Ca6SO2Cl6 (P-31m)

This crystal was built from Ca2SCl2 (P-3m1; itself a constructed crystal) by replacing 66.7% of the S by O in an ordered pattern.

Method
HSE06+D3: hybrid DFT (VASP), gave the structure
r2SCAN+D3(BJ): meta-GGA DFT (our DFT code), relaxed for itself
MACE-MPA-0+D3(BJ): machine-learned potential, relaxed for itself

Computing times, on virtual CPUs of a shared AMD EPYC server
Method | k-points | One run
HSE06+D3 (VASP) | 3×3×2 | not given
r2SCAN+D3(BJ) (our DFT code) | 4×4×3 | 51 s on 1 CPU
r2SCAN+D3(BJ) (GPAW) | 4×4×3 | not given
HISS (our DFT code) | 3×3×2 | 2.6 min on 2 CPUs
MACE-MPA-0+D3(BJ) | n/a | under 1 s on 1 CPU
One run is the wall time to compute the 15-atom cell from scratch, at fixed geometry with those k-points, plus any analysis of its bands, orbitals and charges, which differs between methods. Semilocal runs correct the energies, forces and stresses of HSE06+D3 (VASP) and HISS (our DFT code) for a coarse k-mesh, and a single run's time leaves them out.

The formation energy's elemental references include the S8 molecule. HSE06+D3 (VASP): In tests on layered crystals, this functional mostly had a layer's own lattice within 1%, but put the layers 2 to 3% too far apart. The HSE06+D3 k-mesh is coarse, which can put its gap about 0.05 eV off.

Structure
{"space_group": "P-31m (No. 162)", "abc_angstrom": [6.634, 6.634, 9.096], "angles": [90, 90, 120], "sites": [["O", "2c", 0.3333, 0.6667, 0], ["S", "1a", 0, 0, 0], ["Cl", "6k", 0, 0.3228, 0.6755], ["Ca", "6k", 0, 0.356, 0.1567]]}

Ca has 3 Cl at 2.62 to 2.73, 2 O at 2.57 and 1 S at 2.76 Å.

Properties
Band gap (eV): HSE06+D3 gives 5.22, r2SCAN+D3(BJ) gives 4.26
Formation energy (eV/atom): r2SCAN+D3(BJ) gives −2.767, MACE-MPA-0+D3(BJ) gives −2.652
Volume per atom (Å³): HSE06+D3 gives 23.11, r2SCAN+D3(BJ) gives 22.41, MACE-MPA-0+D3(BJ) gives 22.33
Bulk modulus (GPa): MACE-MPA-0+D3(BJ) gives 31
Harmonic-mean electron mass (m_e): HSE06+D3 gives 0.824, r2SCAN+D3(BJ) gives 0.830
Harmonic-mean hole mass (m_e): HSE06+D3 gives 1.67, r2SCAN+D3(BJ) gives 1.37

In HSE06+D3 the gap is indirect; the valence edge is mainly S p and Cl p.

Stability
At 0 K, rVV10 in our DFT code finds no imaginary vibration at the zone centre. Its HSE06+D3 energy of mixing from Ca2SCl2 and Ca2OCl2 in the P-3m1 structure is +36 meV/atom.